Relaxed point defects in Zr3Sn7O20 (P2/c)

Each is one defect in a periodic cell, named by the atoms that it adds and removes. Nearby atoms may have rearranged, and its site needn't be the most stable one. Unless it was free, the lattice is the bulk crystal's, which may come from another functional.

One interstitial O atom (O161Sn56Zr24, charge -2), loosely relaxed in r2SCAN:
241
Lattice="0 11.4716 0 0.0404 5.7358 -10.4876 -24.0839 0 0.0497" pbc="T T T"
O -1.319 7.977 -10.195
O -5.891 10.872 -10.186
O -5.859 16.59 -10.224
O -6.097 7.971 -10.103
O -1.087 10.837 -10.106
O -15.471 10.858 -10.075
O -6.1 13.714 -10.105
O -1.288 13.715 -10.111
O -15.473 16.597 -10.077
O -1.047 16.583 -10.059
O -20.517 7.989 -9.95
O -15.699 7.982 -10.001
O -10.909 7.981 -10.044
O -10.727 10.844 -10.044
O -20.525 13.715 -9.963
O -15.704 13.715 -9.994
O -10.918 13.712 -10.044
O -10.737 16.589 -10.046
O -20.338 10.844 -9.924
O -20.338 16.577 -9.923
Sn -4.745 6.67 -9.277
Sn -2.44 9.541 -9.295
Sn -4.775 12.428 -9.253
Sn -14.378 6.686 -9.166
Zr 0.006 6.782 -9.169
Sn -12.001 9.544 -9.153
Zr -7.19 9.591 -9.203
Sn -14.376 12.421 -9.168
Sn -12.001 15.279 -9.154
Sn -2.367 15.289 -9.211
Zr -7.184 15.377 -9.227
Sn -9.626 6.684 -9.131
Zr -16.825 9.624 -9.092
Sn -9.624 12.419 -9.142
Zr 0.004 12.395 -9.116
Zr -16.824 15.361 -9.098
Sn -19.27 6.695 -9.022
Sn -21.638 9.554 -9.022
Sn -19.271 12.426 -9.031
Sn -21.635 15.267 -9.048
O -3.701 5.085 -8.378
O -3.501 7.971 -8.354
O -3.709 10.844 -8.376
O -13.291 5.105 -8.268
O -13.108 7.985 -8.253
O -8.309 7.967 -8.284
O -13.289 10.842 -8.266
O -13.11 13.722 -8.252
O -8.315 13.71 -8.305
O -3.5 13.713 -8.334
O -22.941 5.114 -8.228
O -8.576 5.093 -8.244
O -17.898 7.965 -8.21
O -22.984 10.794 -8.175
O -8.549 10.844 -8.237
O -17.923 13.715 -8.206
O -18.155 5.126 -8.118
O -22.703 7.974 -8.128
O -18.141 10.878 -8.114
O -22.72 13.706 -8.147
O -5.979 6.261 -7.652
O -1.322 9.194 -7.668
O -5.902 12.052 -7.557
O -15.479 6.328 -7.452
O -6.1 9.198 -7.466
O -15.478 12.065 -7.454
O -6.12 14.925 -7.487
O -1.289 14.934 -7.499
O -10.741 6.338 -7.417
O -1.081 6.339 -7.449
O -20.425 9.146 -7.387
O -15.711 9.21 -7.376
O -10.924 9.201 -7.425
O -1.102 12.038 -7.41
O -10.734 12.071 -7.423
O -15.717 14.948 -7.376
O -10.927 14.936 -7.422
O -20.348 6.329 -7.301
O -20.362 12.062 -7.308
O -20.526 14.918 -7.323
Sn -4.811 4.762 -6.661
Zr -7.158 7.547 -6.56
Sn -2.34 7.673 -6.557
Sn -4.775 10.512 -6.649
Zr -7.217 13.313 -6.582
Sn -2.401 13.37 -6.618
Zr -24.026 4.737 -6.497
Sn -14.385 4.762 -6.545
Sn -9.643 4.762 -6.516
Zr -16.83 7.566 -6.471
Sn -12.015 7.638 -6.53
Sn -14.387 10.5 -6.544
Sn -9.637 10.493 -6.517
Zr -16.833 13.298 -6.48
Sn -12.011 13.369 -6.533
Sn -19.274 4.753 -6.41
Sn -21.613 7.647 -6.398
Zr -0.041 10.295 -6.437
Sn -19.276 10.495 -6.408
Sn -21.657 13.351 -6.406
O -3.85 6.4 -5.941
O -3.723 12.104 -5.757
O -8.322 3.479 -5.676
O -3.513 3.491 -5.741
O -8.324 9.194 -5.685
O -3.483 9.246 -5.743
O -17.928 3.47 -5.58
O -13.118 3.459 -5.632
O -13.302 6.341 -5.644
O -8.553 6.324 -5.61
O -22.968 6.376 -5.581
O -17.918 9.214 -5.583
O -13.117 9.198 -5.631
O -22.418 9.39 -5.634
O -22.99 12.078 -5.576
O -13.302 12.077 -5.644
O -8.56 12.059 -5.608
O -22.72 3.463 -5.526
O -18.149 6.311 -5.497
O -18.155 12.065 -5.5
O -0.656 8.527 -5.384
O -5.864 5.153 -4.92
O -5.885 10.861 -4.934
O -6.121 13.722 -4.856
O -1.323 13.76 -4.904
O -15.488 5.121 -4.831
O -10.749 5.106 -4.798
O -1.064 5.1 -4.847
O -15.72 7.979 -4.751
O -10.934 7.979 -4.804
O -6.081 7.991 -4.839
O -10.748 10.845 -4.8
O -15.49 10.858 -4.83
O -1.173 10.946 -4.775
O -15.724 13.713 -4.755
O -10.933 13.715 -4.805
O -20.35 5.107 -4.687
O -20.494 7.981 -4.683
O -20.307 10.856 -4.658
O -20.548 13.729 -4.689
O -2.301 7.359 -4.34
Sn -2.418 3.834 -4.023
Zr -7.177 3.923 -3.971
Sn -4.573 6.798 -4.036
Zr -0.215 6.894 -4.016
Sn -2.413 9.487 -3.995
Zr -7.217 9.612 -3.965
Sn -4.783 12.425 -4.025
Sn -12.025 3.803 -3.908
Zr -16.837 3.884 -3.854
Sn -14.396 6.685 -3.922
Sn -9.654 6.678 -3.895
Sn -12.021 9.544 -3.909
Sn -14.398 12.421 -3.923
Sn -9.648 12.424 -3.889
Zr -0.007 12.491 -3.94
Sn -21.677 3.854 -3.79
Sn -19.266 6.677 -3.781
Sn -21.621 9.563 -3.786
Zr -16.844 9.625 -3.849
Sn -19.276 12.438 -3.784
O -8.328 2.244 -3.06
O -3.537 2.277 -3.132
O -3.668 5.15 -3.114
O -8.345 7.974 -3.067
O -3.663 10.889 -3.128
O -17.934 2.247 -2.956
O -13.128 2.247 -3.007
O -13.312 5.103 -3.023
O -8.565 5.122 -2.984
O -22.997 5.168 -3.001
O -17.927 7.975 -2.959
O -13.127 7.985 -3.009
O -13.311 10.842 -3.023
O -22.962 10.86 -2.97
O -8.578 10.858 -2.989
O -22.752 2.287 -2.888
O -18.164 5.127 -2.865
O -22.765 8.012 -2.948
O -18.156 10.877 -2.856
O -3.849 8.259 -2.76
O -5.879 6.342 -2.354
O -1.34 3.474 -2.3
O -1.299 9.167 -2.298
O -5.887 12.057 -2.324
O -10.942 3.463 -2.182
O -6.131 3.482 -2.231
O -15.501 6.328 -2.208
O -10.764 6.332 -2.179
O -1.086 6.389 -2.153
O -10.944 9.202 -2.18
O -6.236 9.268 -2.19
O -15.499 12.066 -2.208
O -10.759 12.073 -2.174
O -1.09 12.088 -2.192
O -20.547 3.48 -2.082
O -15.733 3.473 -2.131
O -20.369 6.342 -2.066
O -20.537 9.197 -2.071
O -15.731 9.21 -2.13
O -20.37 12.088 -2.06
Zr -7.21 1.82 -1.352
Sn -2.446 1.906 -1.417
Zr 0.007 4.749 -1.354
Sn -4.813 4.803 -1.419
Zr -7.208 7.555 -1.361
Sn -4.758 10.45 -1.434
Sn -12.031 1.9 -1.283
Sn -14.407 4.763 -1.3
Sn -9.657 4.759 -1.272
Sn -12.032 7.637 -1.287
Sn -2.451 7.66 -1.343
Sn -14.406 10.501 -1.301
Sn -9.658 10.496 -1.268
Zr 0 10.467 -1.307
Zr -16.851 1.829 -1.226
Sn -21.666 1.919 -1.176
Sn -19.294 4.769 -1.156
Sn -21.698 7.629 -1.21
Zr -16.85 7.568 -1.228
Sn -19.293 10.509 -1.157
O -3.711 0.603 -0.524
O -3.564 3.473 -0.526
O -3.712 6.329 -0.466
O -13.324 0.608 -0.4
O -8.571 0.588 -0.36
O -13.134 3.463 -0.388
O -8.347 3.463 -0.433
O -13.323 6.342 -0.402
O -8.583 6.332 -0.376
O -13.138 9.198 -0.388
O -8.37 9.191 -0.418
O -3.502 9.24 -0.407
O -22.98 0.621 -0.341
O -22.751 3.479 -0.273
O -17.947 3.477 -0.337
O -22.97 6.341 -0.321
O -22.739 9.216 -0.302
O -17.946 9.214 -0.339
O -18.183 0.592 -0.242
O -18.182 6.326 -0.25

One interstitial O atom (O161Sn56Zr24, charge -1, atomic moments summing to 0.9 μB), loosely relaxed in r2SCAN:
241
Lattice="0 11.4716 0 0.0404 5.7358 -10.4876 -24.0839 0 0.0497" pbc="T T T"
O -5.883 10.868 -10.183
O -5.882 16.593 -10.185
O -6.119 7.978 -10.096
O -1.329 7.977 -10.139
O -1.084 10.838 -10.099
O -15.475 10.858 -10.073
O -6.113 13.716 -10.099
O -1.308 13.714 -10.14
O -15.478 16.597 -10.075
O -1.069 16.575 -10.071
O -20.527 7.978 -9.96
O -15.697 7.983 -10.001
O -10.918 7.986 -10.046
O -10.737 10.844 -10.033
O -15.706 13.712 -9.992
O -10.92 13.72 -10.044
O -10.738 16.582 -10.034
O -20.345 10.853 -9.937
O -20.516 13.717 -9.937
O -20.338 16.583 -9.927
Sn -4.788 6.676 -9.275
Sn -2.413 9.56 -9.256
Sn -4.779 12.428 -9.268
Sn -14.383 6.684 -9.165
Zr 0.024 6.75 -9.167
Zr -7.212 9.621 -9.204
Sn -14.382 12.418 -9.164
Sn -2.399 15.281 -9.242
Zr -7.22 15.357 -9.204
Sn -9.65 6.685 -9.131
Sn -12.017 9.542 -9.147
Zr -16.82 9.62 -9.091
Sn -9.649 12.42 -9.132
Zr 0.007 12.43 -9.127
Sn -12.016 15.278 -9.147
Zr -16.819 15.355 -9.095
Sn -19.258 6.698 -9.029
Sn -21.628 9.552 -9.041
Sn -19.257 12.417 -9.025
Sn -21.623 15.279 -9.041
O -3.693 5.111 -8.361
O -3.546 7.987 -8.371
O -3.706 10.854 -8.369
O -13.295 5.108 -8.262
O -13.115 7.984 -8.25
O -8.33 7.98 -8.302
O -13.294 10.843 -8.26
O -8.329 13.715 -8.302
O -3.518 13.721 -8.344
O -22.959 5.104 -8.235
O -8.565 5.119 -8.224
O -17.889 7.959 -8.213
O -22.986 10.801 -8.206
O -8.559 10.859 -8.223
O -17.925 13.713 -8.199
O -13.115 13.72 -8.25
O -18.152 5.122 -8.123
O -22.713 7.985 -8.128
O -18.141 10.875 -8.114
O -22.721 13.712 -8.145
O -5.925 6.306 -7.582
O -5.907 12.065 -7.566
O -15.482 6.325 -7.451
O -6.132 9.215 -7.471
O -1.367 9.185 -7.529
O -15.481 12.061 -7.453
O -6.131 14.937 -7.477
O -1.31 14.922 -7.523
O -10.749 6.342 -7.413
O -1.081 6.355 -7.435
O -20.38 9.123 -7.437
O -15.713 9.209 -7.373
O -10.93 9.2 -7.422
O -1.102 12.044 -7.429
O -10.747 12.078 -7.413
O -15.716 14.945 -7.373
O -10.929 14.936 -7.421
O -20.341 6.314 -7.32
O -20.372 12.045 -7.312
O -20.53 14.921 -7.316
Sn -4.81 4.755 -6.648
Zr -7.221 7.569 -6.582
Sn -2.468 7.628 -6.649
Sn -4.807 10.524 -6.649
Zr -7.232 13.307 -6.575
Sn -2.412 13.361 -6.623
Zr -24.046 4.705 -6.498
Sn -14.392 4.764 -6.543
Sn -9.662 4.768 -6.509
Zr -16.826 7.565 -6.47
Sn -12.029 7.641 -6.525
Sn -14.393 10.5 -6.54
Sn -9.662 10.501 -6.511
Zr -16.829 13.296 -6.477
Sn -12.028 13.376 -6.525
Sn -19.26 4.749 -6.414
Sn -21.58 7.641 -6.427
Zr -24.054 10.339 -6.409
Sn -19.275 10.484 -6.41
Sn -21.647 13.348 -6.411
O -3.785 6.338 -5.788
O -8.339 3.476 -5.679
O -3.522 3.478 -5.735
O -8.342 9.209 -5.68
O -3.559 9.229 -5.749
O -22.238 9.499 -5.729
O -3.732 12.099 -5.742
O -17.925 3.466 -5.578
O -13.124 3.463 -5.628
O -22.867 6.284 -5.608
O -13.305 6.339 -5.638
O -8.569 6.33 -5.602
O -17.922 9.207 -5.581
O -13.124 9.2 -5.628
O -23.002 12.085 -5.582
O -13.306 12.075 -5.639
O -8.571 12.063 -5.6
O -22.734 3.437 -5.524
O -18.152 6.311 -5.5
O -18.155 12.062 -5.508
O 0.01 8.585 -5.254
O -5.909 5.127 -4.923
O -5.913 10.878 -4.929
O -6.139 13.723 -4.852
O -1.335 13.747 -4.904
O -15.492 5.124 -4.83
O -10.757 5.109 -4.789
O -1.063 5.103 -4.849
O -10.94 7.985 -4.801
O -6.14 7.982 -4.849
O -10.758 10.845 -4.789
O -15.495 10.858 -4.828
O -1.191 10.896 -4.819
O -15.725 13.712 -4.751
O -10.939 13.721 -4.801
O -20.332 5.089 -4.686
O -1.829 7.691 -4.696
O -20.505 7.961 -4.68
O -15.722 7.979 -4.75
O -20.544 13.712 -4.695
O -20.279 10.853 -4.644
Sn -2.418 3.839 -4.018
Zr -7.234 3.893 -3.953
Sn -4.788 6.704 -4.02
Zr -0.01 6.849 -4.023
Sn -2.487 9.549 -4.002
Zr -7.238 9.622 -3.959
Sn -4.807 12.44 -4.014
Sn -12.037 3.807 -3.903
Zr -16.832 3.882 -3.855
Sn -14.402 6.685 -3.919
Sn -9.67 6.686 -3.888
Sn -12.037 9.543 -3.903
Sn -14.403 12.418 -3.92
Sn -9.671 12.422 -3.886
Zr -0.017 12.483 -3.934
Sn -21.653 3.828 -3.807
Sn -19.258 6.667 -3.78
Sn -21.593 9.565 -3.78
Zr -16.843 9.62 -3.848
Sn -19.256 12.435 -3.783
O -8.348 2.244 -3.057
O -3.538 2.27 -3.113
O -3.691 5.145 -3.118
O -8.351 7.979 -3.057
O -3.722 10.877 -3.109
O -13.135 2.249 -3.007
O -17.934 2.251 -2.953
O -22.963 5.146 -3.001
O -13.316 5.108 -3.017
O -8.582 5.126 -2.976
O -17.931 7.974 -2.958
O -13.134 7.985 -3.005
O -3.688 8.069 -2.99
O -22.982 10.835 -2.993
O -13.314 10.844 -3.016
O -8.581 10.863 -2.977
O -22.757 2.267 -2.905
O -18.159 5.124 -2.863
O -22.7 8.007 -2.904
O -18.14 10.883 -2.85
O -1.343 3.48 -2.285
O -5.925 6.315 -2.318
O -1.353 9.205 -2.301
O -5.915 12.067 -2.307
O -10.949 3.464 -2.179
O -6.138 3.477 -2.23
O -15.505 6.328 -2.206
O -10.77 6.343 -2.169
O -1.079 6.39 -2.224
O -10.949 9.201 -2.178
O -6.175 9.23 -2.216
O -15.499 12.068 -2.205
O -10.769 12.079 -2.167
O -1.108 12.086 -2.197
O -20.548 3.47 -2.085
O -15.735 3.473 -2.129
O -20.361 6.336 -2.061
O -20.518 9.204 -2.059
O -15.734 9.208 -2.128
O -20.373 12.08 -2.069
Sn -2.441 1.914 -1.39
Sn -4.808 4.776 -1.406
Sn -2.436 7.64 -1.389
Sn -4.805 10.493 -1.401
Zr -7.246 1.834 -1.336
Sn -12.049 1.905 -1.281
Zr -24.072 4.761 -1.303
Sn -14.413 4.766 -1.297
Sn -9.683 4.768 -1.265
Sn -12.048 7.642 -1.28
Zr -7.245 7.568 -1.339
Zr -0.005 10.441 -1.313
Sn -14.413 10.501 -1.298
Sn -9.681 10.502 -1.265
Zr -16.844 1.832 -1.226
Sn -21.666 1.91 -1.187
Sn -19.288 4.761 -1.16
Sn -21.652 7.632 -1.174
Zr -16.852 7.567 -1.227
Sn -19.276 10.516 -1.155
O -3.727 0.609 -0.504
O -3.55 3.475 -0.493
O -3.72 6.339 -0.493
O -3.537 9.213 -0.469
O -22.997 0.616 -0.358
O -13.325 0.603 -0.394
O -8.585 0.589 -0.354
O -13.143 3.465 -0.385
O -8.359 3.476 -0.437
O -13.326 6.34 -0.395
O -8.589 6.329 -0.357
O -13.145 9.2 -0.383
O -8.367 9.205 -0.429
O -22.758 3.477 -0.288
O -17.951 3.473 -0.332
O -22.981 6.354 -0.332
O -22.736 9.214 -0.291
O -17.946 9.212 -0.335
O -18.181 0.597 -0.245
O -18.182 6.323 -0.248

One interstitial Zr atom (O160Sn56Zr25, charge +4), loosely relaxed in r2SCAN:
241
Lattice="0 11.4716 0 0.0404 5.7358 -10.4876 -24.0839 0 0.0497" pbc="T T T"
O -1.272 13.883 -10.252
O -1.238 8.155 -10.248
O -5.874 10.886 -10.182
O -5.871 16.63 -10.156
O -6.103 8.019 -10.11
O -15.476 10.893 -10.097
O -10.729 10.882 -10.056
O -10.919 13.751 -10.06
O -6.1 13.76 -10.121
O -10.742 16.621 -10.053
O -15.477 16.65 -10.109
O -10.911 8.008 -10.049
O -1.098 10.92 -10.03
O -20.561 13.744 -9.979
O -15.731 13.724 -10.021
O -1.168 16.734 -9.977
O -20.462 8.027 -9.93
O -15.689 8.009 -9.949
O -20.325 10.882 -9.918
O -20.384 16.664 -9.887
Sn -2.455 9.591 -9.251
Sn -4.818 12.442 -9.285
Zr 0.023 12.613 -9.298
Sn -2.489 15.342 -9.273
Sn -14.339 6.713 -9.164
Sn -4.803 6.737 -9.25
Sn -11.98 9.569 -9.167
Zr -7.231 9.643 -9.208
Sn -14.35 12.461 -9.195
Sn -11.994 15.31 -9.161
Zr -7.233 15.383 -9.211
Sn -9.64 6.711 -9.139
Zr -0.014 6.904 -9.117
Zr -16.753 9.652 -9.076
Sn -9.647 12.449 -9.15
Sn -19.244 12.505 -9.079
Sn -21.644 15.309 -9.076
Zr -16.772 15.396 -9.112
Sn -19.229 6.748 -8.973
Sn -21.567 9.577 -9.022
O -3.452 7.984 -8.363
O -3.522 13.739 -8.42
O -13.298 5.135 -8.277
O -22.966 5.159 -8.279
O -3.702 5.164 -8.344
O -8.319 8.012 -8.311
O -22.897 10.942 -8.304
O -13.28 10.87 -8.314
O -3.681 10.895 -8.345
O -8.327 13.747 -8.327
O -13.117 13.766 -8.26
O -18.15 5.145 -8.15
O -8.55 5.162 -8.228
O -22.659 8.015 -8.156
O -13.124 8.038 -8.242
O -18.126 10.94 -8.168
O -8.545 10.9 -8.228
O -17.926 13.768 -8.207
O -17.922 8.035 -8.117
O -22.795 13.813 -8.125
O -1.261 9.177 -7.578
O -1.352 14.942 -7.585
O -15.504 6.339 -7.466
O -5.878 6.377 -7.536
O -6.099 9.231 -7.496
O -15.472 12.068 -7.505
O -5.874 12.101 -7.549
O -1.104 12.151 -7.542
O -6.127 14.978 -7.493
O -10.749 6.371 -7.428
O -1.033 6.375 -7.405
O -10.923 9.237 -7.429
O -20.374 12.132 -7.37
O -10.743 12.108 -7.433
O -15.708 14.972 -7.386
O -10.922 14.976 -7.436
O -20.34 6.345 -7.284
O -20.5 9.225 -7.28
O -15.77 9.247 -7.275
O -20.568 14.937 -7.349
Zr 0.01 10.609 -6.78
Sn -4.822 4.805 -6.653
Sn -4.81 10.526 -6.656
Sn -2.485 13.394 -6.682
Zr -24.035 4.644 -6.622
Zr -7.238 7.61 -6.576
Sn -2.374 7.653 -6.606
Sn -14.32 10.533 -6.597
Zr -7.245 13.344 -6.6
Sn -19.244 4.706 -6.471
Sn -14.363 4.785 -6.547
Sn -9.655 4.806 -6.52
Zr -16.798 7.528 -6.47
Sn -12.007 7.676 -6.535
Sn -9.651 10.541 -6.522
Sn -19.239 10.628 -6.515
Zr -16.783 13.316 -6.52
Sn -11.998 13.42 -6.544
Sn -21.638 7.632 -6.405
Sn -21.677 13.379 -6.436
O -3.573 3.464 -5.777
O -3.455 9.229 -5.768
O -8.339 3.503 -5.696
O -13.325 6.387 -5.661
O -3.653 6.364 -5.717
O -22.792 9.242 -5.723
O -8.325 9.244 -5.693
O -3.667 12.05 -5.727
O -13.282 12.111 -5.67
O -17.921 3.459 -5.568
O -13.121 3.486 -5.626
O -22.957 6.31 -5.586
O -8.558 6.356 -5.605
O -13.13 9.221 -5.63
O -23.027 12.114 -5.585
O -8.554 12.089 -5.606
O -22.778 3.436 -5.482
O -18.146 6.264 -5.514
O -18.139 12.109 -5.51
O -18.108 9.272 -5.377
O -1.154 4.977 -4.942
O -15.505 5.166 -4.85
O -5.889 5.151 -4.935
O -6.102 8.018 -4.867
O -15.464 10.947 -4.923
O -5.872 10.861 -4.932
O -6.137 13.742 -4.876
O -1.41 13.667 -4.939
O -10.759 5.153 -4.809
O -10.934 8.014 -4.81
O -1.166 8.02 -4.792
O -0.961 10.712 -4.785
O -10.752 10.881 -4.808
O -15.69 13.73 -4.778
O -10.931 13.754 -4.811
O -20.366 4.962 -4.737
O -15.753 8.022 -4.71
O -20.336 10.864 -4.749
O -20.576 13.68 -4.717
O -20.531 7.753 -4.645
Sn -2.529 3.773 -4.043
Zr -7.252 3.904 -3.968
Sn -4.818 6.701 -4.033
Zr -7.25 9.644 -3.956
Sn -2.547 9.591 -4.004
Sn -4.846 12.443 -4.041
Zr -16.754 3.835 -3.879
Sn -12.007 3.842 -3.915
Zr -0.069 6.33 -3.918
Sn -14.371 6.694 -3.918
Sn -9.663 6.714 -3.9
Zr -23.551 9.343 -3.893
Sn -12.009 9.572 -3.922
Zr -16.558 9.714 -3.865
Sn -9.664 12.45 -3.901
Sn -14.338 12.466 -3.94
Zr -0.045 12.598 -3.882
Sn -21.645 3.734 -3.772
Sn -19.248 6.362 -3.793
Sn -19.613 9.28 -3.789
Sn -19.263 12.483 -3.801
O -8.345 2.276 -3.07
O -3.593 2.264 -3.111
O -3.703 5.138 -3.125
O -8.337 8.011 -3.078
O -3.494 7.993 -3.13
O -13.338 10.85 -3.052
O -3.711 10.911 -3.094
O -13.127 2.291 -3.004
O -13.324 5.122 -3.031
O -8.566 5.163 -2.988
O -18.133 7.965 -3.016
O -13.147 8.027 -3.015
O -8.574 10.894 -2.986
O -17.889 2.18 -2.938
O -23.007 4.946 -2.898
O -22.838 7.77 -2.932
O -18.286 10.692 -2.939
O -22.72 2.201 -2.847
O -18.132 5.004 -2.815
O -23.08 10.911 -2.846
O -1.331 3.417 -2.376
O -1.181 9.248 -2.408
O -5.891 6.369 -2.314
O -15.583 11.981 -2.309
O -5.922 12.088 -2.317
O -10.935 3.501 -2.19
O -6.143 3.506 -2.246
O -15.544 6.346 -2.237
O -1.153 6.264 -2.175
O -10.768 6.371 -2.189
O -10.95 9.238 -2.19
O -6.126 9.236 -2.247
O -10.773 12.103 -2.189
O -1.169 12.104 -2.192
O -20.517 3.42 -2.069
O -15.704 3.451 -2.117
O -20.394 6.26 -2.082
O -15.745 9.211 -2.111
O -20.322 12.078 -2.054
O -20.521 9.224 -2.01
Sn -2.502 1.93 -1.393
Sn -4.832 4.801 -1.415
Sn -2.438 7.633 -1.412
Sn -4.855 10.548 -1.389
Sn -12.016 1.949 -1.291
Zr -7.259 1.875 -1.34
Sn -14.391 4.787 -1.304
Sn -9.67 4.807 -1.281
Zr -7.255 7.605 -1.345
Sn -12.03 7.678 -1.301
Sn -14.375 10.538 -1.302
Sn -9.678 10.54 -1.278
Zr -16.781 1.847 -1.199
Zr -0.079 4.578 -1.192
Sn -21.666 7.617 -1.236
Zr -16.848 7.571 -1.221
Sn -21.615 1.876 -1.132
Sn -19.277 4.714 -1.107
Zr -0.093 10.567 -1.105
Sn -19.291 10.568 -1.03
O -3.479 9.278 -0.583
O -3.733 0.636 -0.472
O -3.538 3.519 -0.506
O -3.714 6.368 -0.495
O -8.353 9.24 -0.459
O -8.581 0.619 -0.363
O -13.349 0.666 -0.437
O -13.134 3.49 -0.388
O -8.356 3.504 -0.446
O -23.01 6.33 -0.397
O -13.338 6.385 -0.435
O -8.576 6.357 -0.366
O -13.154 9.223 -0.386
O -23.008 0.65 -0.29
O -17.921 3.463 -0.288
O -18.206 6.351 -0.294
O -22.783 9.183 -0.313
O -17.952 9.228 -0.339
O -18.164 0.619 -0.217
O -22.711 3.45 -0.239
